Relaxed structures: Pm-3m NbIr3(110) on Pa-3 MgSe2(110)

3 cells of NbIr3(110) on 1 of MgSe2(110), with [1-11] along [001]; the film is strained by −4.3% and −4.3% in the plane and +3.0% along its normal. The learned potential PET-MAD placed the film on the substrate, for up to three pairs of terminations. DFT then relaxed up to 6 Å on each side of the interface, with the rest of the substrate held and the rest of the film rigid, and the same atoms of each slab alone.

The interface (45 Ir, 16 Mg, 15 Nb and 32 Se atoms), relaxed in r2SCAN+rVV10:
108
Lattice="6.4411 0 0 0 9.1091 0 0 0 44.8" pbc="T T F"
Se 5.458 2.262 6.584
Se 5.722 5.902 7.522
Se 0.795 7.771 7.587
Mg 3.246 2.304 7.928
Mg 3.304 6.923 8.005
Se 0.571 2.331 8.409
Se 3.967 0.098 8.995
Mg 6.397 4.597 9.793
Mg 0.112 9.101 9.838
Se 3.917 3.616 10.035
Se 2.466 5.49 9.961
Se 2.553 9.108 10.934
Se 5.768 6.844 11.2
Se 5.755 1.307 12.193
Mg 3.22 2.277 12.193
Se 0.686 3.248 12.193
Mg 3.22 6.832 12.193
Se 0.686 6.832 13.163
Se 3.907 4.554 13.499
Mg 0 0 14.47
Se 2.534 0.97 14.47
Mg 0 4.554 14.47
Se 3.907 8.139 14.47
Se 2.534 4.554 15.44
Se 5.755 2.277 15.777
Mg 3.22 2.277 16.747
Se 5.755 5.862 16.747
Mg 3.22 6.832 16.747
Se 0.686 7.802 16.747
Se 0.686 2.277 17.718
Se 3.907 0 18.054
Mg 6.418 4.611 18.93
Se 3.947 3.59 18.997
Se 2.533 5.496 19.038
Mg 0.048 9.063 19.053
Se 2.656 0.015 20.11
Se 5.99 6.829 20.294
Se 0.818 3.304 21.08
Mg 3.58 6.758 21.082
Se 5.809 1.436 21.359
Mg 3.37 2.519 21.361
Mg 6.326 5.43 22.382
Se 3.99 4.699 22.913
Se 2.582 1.296 23.584
Se 0.535 7.647 23.58
Mg 5.995 1.196 23.94
Se 3.7 7.465 24.446
Se 1.27 4.399 24.45
Ir 1.545 2.159 25.638
Ir 3.714 5.151 25.612
Ir 3.646 0.611 25.676
Ir 1.511 6.722 25.686
Ir 5.805 8.165 25.703
Ir 5.782 3.64 25.761
Nb 5.808 1.364 26.981
Ir 3.666 2.889 27.101
Nb 1.528 4.413 27.081
Ir 5.803 5.915 27.109
Nb 3.647 7.442 27.112
Ir 1.5 8.972 27.104
Ir 3.664 0.611 28.476
Ir 1.499 2.133 28.486
Ir 5.799 3.646 28.526
Ir 3.655 5.164 28.488
Ir 1.509 6.682 28.494
Ir 5.806 8.203 28.493
Ir 5.802 1.368 29.904
Nb 3.647 2.883 29.87
Ir 1.51 4.411 29.912
Nb 5.804 5.93 29.871
Ir 3.661 7.445 29.912
Nb 1.517 8.968 29.866
Ir 3.657 0.612 31.317
Ir 1.511 2.13 31.315
Ir 5.804 3.648 31.317
Ir 3.658 5.166 31.315
Ir 1.51 6.684 31.317
Ir 5.805 8.202 31.315
Nb 5.806 1.37 32.731
Ir 3.658 2.888 32.731
Nb 1.512 4.406 32.731
Ir 5.805 5.925 32.731
Nb 3.659 7.443 32.731
Ir 1.511 8.961 32.731
Ir 3.661 0.608 34.137
Ir 1.506 2.132 34.137
Ir 5.808 3.644 34.137
Ir 3.653 5.168 34.137
Ir 1.514 6.681 34.137
Ir 5.8 8.205 34.137
Nb 3.658 2.888 35.55
Nb 5.805 5.925 35.55
Nb 1.511 8.961 35.55
Ir 5.805 1.369 35.592
Ir 1.511 4.405 35.592
Ir 3.658 7.441 35.592
Ir 3.662 0.605 37.004
Ir 1.504 2.131 37.006
Ir 5.809 3.642 37.004
Ir 3.651 5.167 37.006
Ir 1.515 6.678 37.004
Ir 5.798 8.204 37.006
Nb 5.806 1.368 38.302
Ir 3.66 2.885 38.256
Nb 1.512 4.404 38.302
Ir 5.807 5.921 38.256
Nb 3.659 7.441 38.302
Ir 1.513 8.957 38.256

The slab of Pa-3 MgSe2(110) alone (16 Mg and 32 Se atoms), relaxed in r2SCAN+rVV10:
48
Lattice="6.4411 0 0 0 9.1091 0 0 0 32" pbc="T T F"
Se 5.458 2.262 6.975
Se 5.722 5.902 7.913
Se 0.795 7.771 7.978
Mg 3.246 2.304 8.319
Mg 3.304 6.923 8.396
Se 0.571 2.331 8.8
Se 3.967 0.098 9.386
Mg 6.397 4.597 10.184
Mg 0.112 9.101 10.229
Se 3.917 3.616 10.426
Se 2.466 5.49 10.352
Se 2.553 9.108 11.325
Se 5.768 6.844 11.591
Se 5.755 1.307 12.583
Mg 3.22 2.277 12.583
Se 0.686 3.248 12.583
Mg 3.22 6.832 12.583
Se 0.686 6.832 13.554
Se 3.907 4.554 13.89
Mg 0 0 14.861
Se 2.534 0.97 14.861
Mg 0 4.554 14.861
Se 3.907 8.139 14.861
Se 2.534 4.554 15.831
Se 5.755 2.277 16.168
Mg 3.22 2.277 17.138
Se 5.755 5.862 17.138
Mg 3.22 6.832 17.138
Se 0.686 7.802 17.138
Se 0.686 2.277 18.108
Se 3.907 0 18.445
Mg 6.43 4.568 19.358
Mg 0.019 9.106 19.39
Se 3.888 3.568 19.457
Se 2.559 5.538 19.463
Se 2.553 9.098 20.405
Se 5.78 6.836 20.684
Se 5.699 1.341 21.629
Se 0.682 3.234 21.563
Mg 3.166 2.236 21.835
Mg 3.345 6.845 21.802
Se 0.742 6.75 22.617
Se 3.817 4.491 23.213
Mg 0.079 9.035 23.605
Mg 0.047 4.529 23.699
Se 4.008 8.177 24.043
Se 2.494 0.94 24.112
Se 2.26 4.544 25.037

The strained slab of Pm-3m NbIr3(110) alone (45 Ir and 15 Nb atoms), relaxed in r2SCAN+rVV10:
60
Lattice="6.4411 0 0 0 9.1091 0 0 0 25.6" pbc="T T F"
Ir 3.685 0.607 6.517
Ir 1.535 2.145 6.517
Ir 5.832 3.644 6.517
Ir 3.682 5.182 6.517
Ir 1.538 6.68 6.517
Ir 5.829 8.218 6.517
Nb 5.831 1.376 7.752
Nb 1.537 4.413 7.752
Nb 3.684 7.449 7.752
Ir 3.684 2.895 7.86
Ir 5.831 5.931 7.86
Ir 1.537 8.967 7.86
Ir 3.689 0.618 9.279
Ir 1.532 2.135 9.279
Ir 5.836 3.655 9.279
Ir 3.679 5.171 9.279
Ir 1.542 6.691 9.279
Ir 5.826 8.207 9.279
Nb 3.684 2.894 10.63
Nb 5.831 5.931 10.63
Nb 1.537 8.967 10.63
Ir 5.831 1.376 10.685
Ir 1.537 4.413 10.685
Ir 3.684 7.449 10.685
Ir 3.683 0.617 12.071
Ir 1.537 2.135 12.069
Ir 5.83 3.654 12.071
Ir 3.684 5.172 12.069
Ir 1.536 6.69 12.071
Ir 5.831 8.208 12.069
Nb 5.832 1.376 13.485
Ir 3.684 2.894 13.485
Nb 1.538 4.412 13.485
Ir 5.831 5.93 13.485
Nb 3.685 7.448 13.485
Ir 1.537 8.967 13.485
Ir 3.687 0.614 14.891
Ir 1.533 2.138 14.891
Ir 5.834 3.65 14.891
Ir 3.68 5.174 14.891
Ir 1.54 6.687 14.891
Ir 5.827 8.21 14.891
Ir 5.831 1.374 16.346
Nb 3.684 2.894 16.303
Ir 1.537 4.411 16.346
Nb 5.831 5.93 16.303
Ir 3.684 7.447 16.346
Nb 1.537 8.967 16.303
Ir 3.688 0.611 17.757
Ir 1.53 2.137 17.76
Ir 5.835 3.647 17.757
Ir 3.677 5.173 17.76
Ir 1.541 6.684 17.757
Ir 5.824 8.21 17.76
Ir 3.686 2.89 19.01
Ir 5.833 5.927 19.01
Ir 1.539 8.963 19.01
Nb 5.832 1.374 19.056
Nb 1.538 4.41 19.056
Nb 3.685 7.446 19.056

The interface (45 Ir, 16 Mg, 15 Nb and 32 Se atoms), relaxed in r2SCAN+rVV10:
108
Lattice="6.4411 0 0 0 9.1091 0 0 0 44.8" pbc="T T F"
Se 5.458 2.262 6.536
Se 5.722 5.902 7.474
Se 0.795 7.771 7.539
Mg 3.246 2.304 7.88
Mg 3.304 6.923 7.957
Se 0.571 2.331 8.361
Se 3.967 0.098 8.947
Mg 6.397 4.597 9.745
Mg 0.112 9.101 9.79
Se 2.466 5.49 9.913
Se 3.917 3.616 9.987
Se 2.553 9.108 10.886
Se 5.768 6.844 11.152
Se 5.755 1.307 12.144
Mg 3.22 2.277 12.144
Se 0.686 3.248 12.144
Mg 3.22 6.832 12.144
Se 0.686 6.832 13.115
Se 3.907 4.554 13.451
Mg 0 0 14.422
Se 2.534 0.97 14.422
Mg 0 4.554 14.422
Se 3.907 8.139 14.422
Se 2.534 4.554 15.392
Se 5.755 2.277 15.728
Mg 3.22 2.277 16.699
Se 5.755 5.862 16.699
Mg 3.22 6.832 16.699
Se 0.686 7.802 16.699
Se 0.686 2.277 17.669
Se 3.907 0 18.006
Se 3.965 3.607 18.916
Mg 6.432 4.624 18.883
Se 2.547 5.507 19.037
Mg 0.029 9.063 19.008
Se 2.629 9.099 20.031
Se 5.98 6.837 20.261
Se 0.843 3.269 20.997
Mg 3.597 6.789 21.119
Mg 3.367 2.393 21.166
Se 5.869 1.398 21.412
Mg 6.429 5.411 22.317
Se 4.089 4.573 22.77
Se 2.557 1.252 23.488
Se 0.648 7.602 23.536
Mg 5.132 1.986 23.903
Se 3.759 7.407 24.193
Se 1.383 4.416 24.399
Nb 3.906 5.051 25.54
Ir 3.766 0.377 25.574
Ir 1.749 6.6 25.63
Nb 1.715 2.087 25.724
Nb 5.911 8.026 25.704
Ir 5.992 3.597 25.776
Ir 5.97 1.232 26.887
Ir 3.834 2.778 27.062
Ir 5.982 5.854 27.116
Ir 1.703 4.369 27.202
Ir 3.792 7.333 27.235
Ir 1.655 8.845 27.156
Nb 3.825 0.536 28.476
Ir 1.653 2.033 28.506
Nb 5.961 3.527 28.544
Ir 3.848 5.05 28.547
Nb 1.662 6.605 28.575
Ir 5.959 8.134 28.55
Ir 5.972 1.271 29.997
Ir 3.815 2.78 29.969
Ir 1.674 4.302 29.959
Ir 5.965 5.827 29.982
Ir 3.826 7.348 29.97
Ir 1.68 8.877 29.963
Ir 3.825 0.513 31.38
Nb 1.678 2.031 31.379
Ir 5.972 3.55 31.38
Nb 3.825 5.068 31.379
Ir 1.678 6.586 31.38
Nb 5.972 8.104 31.379
Ir 5.972 1.273 32.794
Ir 3.824 2.791 32.796
Ir 1.677 4.309 32.794
Ir 5.971 5.828 32.796
Ir 3.825 7.346 32.794
Ir 1.677 8.864 32.796
Nb 3.824 0.515 34.218
Ir 1.677 2.032 34.182
Nb 5.971 3.551 34.218
Ir 3.824 5.068 34.182
Nb 1.677 6.588 34.218
Ir 5.971 8.105 34.182
Ir 5.974 1.269 35.593
Ir 3.82 2.793 35.594
Ir 1.68 4.306 35.593
Ir 5.967 5.83 35.594
Ir 3.827 7.342 35.593
Ir 1.673 8.866 35.594
Ir 3.825 0.514 36.963
Ir 5.972 3.551 36.963
Ir 1.678 6.587 36.963
Nb 1.676 2.033 37.096
Nb 3.823 5.069 37.096
Nb 5.97 8.106 37.096
Ir 5.971 1.272 38.321
Ir 3.826 2.79 38.32
Ir 1.677 4.308 38.321
Ir 5.973 5.826 38.32
Ir 3.824 7.344 38.321
Ir 1.679 8.863 38.32

The strained slab of Pm-3m NbIr3(110) alone (45 Ir and 15 Nb atoms), relaxed in r2SCAN+rVV10:
60
Lattice="6.4411 0 0 0 9.1091 0 0 0 25.6" pbc="T T F"
Ir 3.827 0.513 6.496
Nb 1.68 2.032 6.539
Ir 5.974 3.55 6.496
Nb 3.827 5.068 6.539
Ir 1.68 6.586 6.496
Nb 5.974 8.105 6.539
Ir 5.969 1.274 7.763
Ir 3.832 2.789 7.761
Ir 1.675 4.311 7.763
Ir 5.979 5.826 7.761
Ir 3.822 7.347 7.764
Ir 1.685 8.862 7.762
Ir 1.68 2.032 9.214
Ir 3.827 5.068 9.214
Ir 5.974 8.104 9.214
Nb 3.827 0.514 9.297
Nb 5.974 3.55 9.297
Nb 1.68 6.586 9.297
Ir 5.978 1.269 10.696
Ir 3.823 2.795 10.697
Ir 1.684 4.305 10.697
Ir 5.97 5.831 10.697
Ir 3.83 7.341 10.696
Ir 1.676 8.867 10.697
Ir 3.827 0.513 12.117
Nb 1.68 2.031 12.116
Ir 5.974 3.55 12.117
Nb 3.828 5.068 12.116
Ir 1.68 6.586 12.117
Nb 5.974 8.104 12.116
Ir 5.974 1.273 13.531
Ir 3.826 2.791 13.533
Ir 1.68 4.309 13.531
Ir 5.973 5.828 13.533
Ir 3.827 7.346 13.531
Ir 1.679 8.864 13.533
Ir 1.679 2.032 14.919
Ir 3.826 5.068 14.919
Ir 5.973 8.105 14.919
Nb 3.826 0.515 14.955
Nb 5.973 3.551 14.955
Nb 1.679 6.588 14.955
Ir 5.976 1.269 16.329
Ir 3.823 2.793 16.331
Ir 1.682 4.306 16.329
Ir 5.97 5.83 16.331
Ir 3.829 7.342 16.329
Ir 1.676 8.866 16.331
Ir 3.828 0.514 17.7
Ir 5.974 3.551 17.7
Ir 1.68 6.587 17.7
Nb 1.678 2.033 17.833
Nb 3.825 5.069 17.833
Nb 5.972 8.106 17.833
Ir 5.974 1.272 19.058
Ir 3.829 2.79 19.057
Ir 1.68 4.308 19.058
Ir 5.976 5.826 19.057
Ir 3.827 7.344 19.058
Ir 1.682 8.863 19.057
